VMoF6 (R-3)

The starting structure is a guess, made by putting other elements into another crystal's structure, and relaxing or resizing it with learned potentials.

How was it computed?
HSE06: hybrid DFT (our DFT code), gave the structure
r2SCAN: meta-GGA DFT (our DFT code), relaxed for itself
LDA+U: local-orbital DFT (SIESTA; U = 3.5 eV on V 3d), relaxed for itself
MACE-MPA-0: machine-learned potential, relaxed for itself

Computing times, on virtual CPUs of a shared Intel Xeon server
Method | k-points | One run
HSE06 (our DFT code) | 3×3×3 | 64 s on 1 CPU
r2SCAN (our DFT code) | 6×6×6 | 94 s on 1 CPU
LDA+U (SIESTA) | 6×6×6 | not given
r2SCAN (our DFT code, second run) | 6×6×6 | 54 s on 1 CPU
OFR2 (VASP) | 6×6×6 | not given
HISS (our DFT code) | 3×3×3 | 1.7 min on 1 CPU
MACE-MPA-0 | n/a | under 1 s on 1 CPU
One run is the wall time to compute the 8-atom cell from scratch, at fixed geometry with those k-points, plus any analysis of its bands, orbitals and charges, which differs between methods. Semilocal runs correct the energies, forces and stresses of HSE06 (our DFT code) and HISS (our DFT code) for a coarse k-mesh, and a single run's time leaves them out.

The HSE06 k-mesh is coarse, which can put its gap about 0.05 eV off. Bulk VMoF6 was computed with parallel spins. At its relaxed geometry under PBEsol, the lower of two antiparallel starts ends within 15 meV per magnetic atom, so the true order is left open.

What does the calculation predict?
Property | Method and value
Band gap (eV) | HSE06 gives 2.50, r2SCAN gives 0.54, LDA+U gives 0.10
Formation energy (eV/atom) | HSE06 gives −2.971, r2SCAN gives −2.947
Spin moment per atom (μB) | HSE06 gives 0.62, r2SCAN gives 0.62, LDA+U gives 0.62
Volume per atom (Å³) | HSE06 gives 14.05, r2SCAN gives 13.12, LDA+U gives 11.96, MACE-MPA-0 gives 14.33
Bulk modulus (GPa) | MACE-MPA-0 gives 44
Shear modulus (GPa) | MACE-MPA-0 gives 29

The hybrid HISS in our DFT code disagrees on the band gap, giving 3.78 eV. PBEsol+DMFT in the program w2dynamics has no result, as it moved more charge than its fixed density allows.

What is known of its stability?
At 0 K, HSE06 finds no imaginary vibration at the zone centre.

Where are the atoms?
The crystal is trigonal, R-3 (No. 148, hexagonal axes), with a = 5.314 Å, c = 13.787 Å. Its sites are F 18f (0.0580, 0.3221, 0.0817); V 3a (0, 0, 0); Mo 3b (0, 0, 1/2). V has 6 F at 1.94 Å; Mo has 6 F at 2.05 Å.